Relaxed surfaces of Be2As4Si5Ge (Cm)

Miller indices refer to the conventional cell with roughly a = 19.7 Å, b = 3.8 Å, c = 6.3 Å, beta = 90.0°. A slab's termination, or an adsorbate's site, needn't be the most stable one. Unless it was free, the lattice is the bulk crystal's, which may come from another functional.

A (100) slab (8 As, 4 Be, 2 Ge and 10 Si atoms), relaxed in r2SCAN with the first 12 atoms held:
24
Lattice="3.7961 0 0 0 6.2778 0 0 0 31.59" pbc="T T F"
Si 0 2.321 11.436
Si 0 6.246 11.498
Si 0 3.161 13.63
As 0 5.536 13.746
Be 1.898 6.277 14.692
As 1.898 2.292 14.794
As 1.898 5.43 16.796
Be 1.898 3.14 16.909
Si 0 0.024 17.949
As 0 2.398 17.867
Si 0 3.065 20.138
Ge 0 5.459 20.175
As 0 5.466 6.85
Be 0 3.376 7.528
As 1.898 2.362 8.011
Si 1.898 6.238 8.061
Si 1.898 3.082 10.3
Ge 1.898 5.477 10.32
Si 1.898 2.338 21.285
Si 1.898 6.262 21.343
Si 1.898 3.103 23.502
As 1.898 5.501 23.613
Be 0 0.234 24.078
As 0 2.333 24.717

A (010) slab (24 As, 12 Be, 6 Ge and 30 Si atoms), relaxed in r2SCAN:
72
Lattice="6.2778 0 0 0.0006 19.6922 0 0 0 23.3903" pbc="T T F"
Ge 5.455 14.36 6.588
Si 2.296 5.419 6.725
As 5.453 1.053 6.792
As 2.309 18.581 6.844
As 5.431 7.853 6.917
As 2.288 11.906 6.942
Be 3.366 0.752 7.32
Be 0.214 18.889 7.33
Si 0.147 5.837 7.374
Si 3.287 13.908 7.41
Si 3.255 7.347 7.484
Si 0.098 12.404 7.49
Si 6.251 2.059 8.692
Si 3.002 4.376 8.747
Si 3.109 17.562 8.742
As 2.346 2.09 8.764
Ge 5.39 4.294 8.793
Si 6.192 15.297 8.756
As 5.486 17.566 8.792
Be 6.264 8.746 8.886
As 2.257 8.9 8.903
As 5.398 10.85 8.93
Be 3.132 11.002 8.918
Si 2.259 15.371 8.861
As 5.396 0.974 10.651
Be 3.111 1.12 10.67
Si 2.291 5.492 10.7
Si 6.21 5.542 10.709
Be 6.251 18.544 10.69
As 2.26 18.683 10.687
Si 3.125 7.693 10.814
As 5.502 7.795 10.776
As 2.363 11.92 10.819
Si 3.028 14.19 10.776
Ge 5.431 14.213 10.754
Si 6.265 11.98 10.872
Si 6.265 2.133 12.518
As 2.363 2.074 12.571
Si 3.028 4.344 12.614
Ge 5.431 4.367 12.636
Si 3.125 17.539 12.576
As 5.503 17.641 12.615
Be 6.251 8.698 12.7
As 2.26 8.837 12.704
As 5.397 10.82 12.739
Be 3.111 10.966 12.721
Si 2.291 15.338 12.69
Si 6.211 15.388 12.681
As 5.397 1.004 14.461
Be 3.132 1.156 14.472
Si 2.259 5.525 14.529
Be 6.264 18.592 14.504
As 2.257 18.746 14.487
Si 6.191 5.451 14.634
Si 3.108 7.716 14.648
As 5.486 7.72 14.598
As 2.347 11.936 14.626
Ge 5.391 14.14 14.597
Si 3.003 14.222 14.643
Si 6.251 11.905 14.698
Si 0.097 2.557 15.901
Si 3.255 17.193 15.906
Si 3.286 4.062 15.98
Si 0.147 15.683 16.016
Be 0.214 9.043 16.06
Be 3.366 10.598 16.07
As 2.287 2.06 16.449
As 2.309 8.734 16.546
As 5.432 17.699 16.473
As 5.453 10.899 16.598
Si 2.297 15.265 16.666
Ge 5.455 4.514 16.802

A (910) slab (24 As, 12 Be, 6 Ge and 30 Si atoms), relaxed in r2SCAN with the first 48 atoms held:
72
Lattice="6.2778 0 0 0.0003 19.7169 0 0 0 27.3902" pbc="T T F"
As 2.399 19.087 10.741
Si 3.065 3.793 10.813
Ge 5.459 3.812 10.845
Be 6.277 12.568 10.834
As 5.431 16.908 10.761
Si 0.024 19.128 10.812
Si 2.322 6.009 10.856
Si 6.246 6.04 10.91
Si 3.161 10.393 10.861
As 2.292 12.619 10.922
Be 3.14 16.964 10.859
As 5.536 10.451 10.962
As 2.399 15.798 12.637
Si 3.065 0.504 12.709
Ge 5.459 0.523 12.741
Be 0 9.279 12.73
As 5.431 13.619 12.657
Si 0.024 15.839 12.708
Si 2.322 2.72 12.752
Si 6.246 2.751 12.806
Si 3.161 7.104 12.757
As 2.292 9.33 12.818
Be 3.14 13.675 12.755
As 5.536 7.162 12.857
As 2.399 12.509 14.533
Be 0 5.99 14.625
As 5.431 10.33 14.553
Si 0.024 12.55 14.603
Si 3.065 16.932 14.604
Ge 5.459 16.951 14.637
Si 2.322 19.148 14.647
Si 3.161 3.815 14.653
As 2.292 6.041 14.713
Be 3.14 10.387 14.651
Si 6.246 19.179 14.702
As 5.536 3.873 14.753
As 5.431 7.041 16.448
As 2.399 9.22 16.428
Si 3.161 0.527 16.548
Be 0 2.702 16.521
Be 3.14 7.098 16.546
Si 0.024 9.261 16.499
Si 3.065 13.643 16.5
Ge 5.459 13.662 16.532
Si 2.322 15.859 16.543
As 5.536 0.584 16.649
As 2.292 2.752 16.609
Si 6.246 15.89 16.597
As 2.373 5.988 6.937
As 5.442 3.664 6.956
Be 3.343 4.094 7.536
Si 0.202 5.635 7.527
As 5.484 0.379 8.8
As 2.368 2.623 8.836
Si 2.445 9.453 8.83
Si 6.256 2.603 8.943
Si 2.98 7.177 8.913
Ge 5.382 7.171 8.895
Be 3.393 0.758 9.366
Si 0.292 9.144 9.362
Si 3.423 10.555 18.017
Be 0.25 18.907 18.017
Si 3.118 17.042 18.411
Si 2.246 12.507 18.457
Si 6.16 12.482 18.502
Ge 5.609 10.144 18.639
As 5.504 17.049 18.56
As 2.347 19.268 18.559
Si 3.339 14.001 19.815
Be 0.196 15.566 19.845
As 2.303 15.973 20.397
As 5.503 13.682 20.453

A (310) slab (16 As, 8 Be, 4 Ge and 20 Si atoms), relaxed in r2SCAN with the first 24 atoms held:
48
Lattice="6.2778 0 0 0.0003 11.374 0 0 0 24.9812" pbc="T T F"
As 2.398 8.41 10.236
Si 2.321 0.942 10.302
Si 6.246 0.997 10.334
Be 6.277 4.712 10.29
As 2.292 4.8 10.341
Si 0.024 8.481 10.277
As 5.43 6.533 11.343
Si 3.161 2.842 11.401
Be 3.14 6.631 11.4
Si 3.065 10.376 11.373
Ge 5.459 10.408 11.392
As 5.536 2.942 11.459
As 2.398 6.51 13.522
Be 6.277 2.811 13.576
As 2.292 2.899 13.627
Si 0.024 6.58 13.563
Si 2.322 10.416 13.589
Si 6.246 10.47 13.62
As 5.43 4.632 14.629
Si 3.161 0.941 14.687
As 5.536 1.042 14.745
Be 3.14 4.731 14.686
Si 3.065 8.475 14.659
Ge 5.459 8.508 14.678
Si 2.412 2.903 6.804
As 2.393 6.668 6.904
As 2.396 10.321 6.946
Si 0.264 2.928 7.449
Be 0.33 6.613 7.483
Si 0.232 10.37 7.503
Si 2.962 0.986 8.035
Ge 5.368 0.976 8.047
As 5.392 8.406 8.032
Si 3.059 4.778 8.062
As 5.467 4.838 8.128
Be 3.076 8.432 8.089
As 2.254 1.021 16.935
Be 6.216 1.019 16.889
As 2.325 4.612 16.855
Si 6.192 4.656 16.91
Si 2.233 8.468 16.907
Si 6.144 8.468 16.971
Be 3.47 2.825 17.487
Si 3.393 6.541 17.506
Si 3.359 10.418 17.463
As 5.523 10.508 18.014
As 5.532 2.772 18.074
Ge 5.571 6.535 18.287
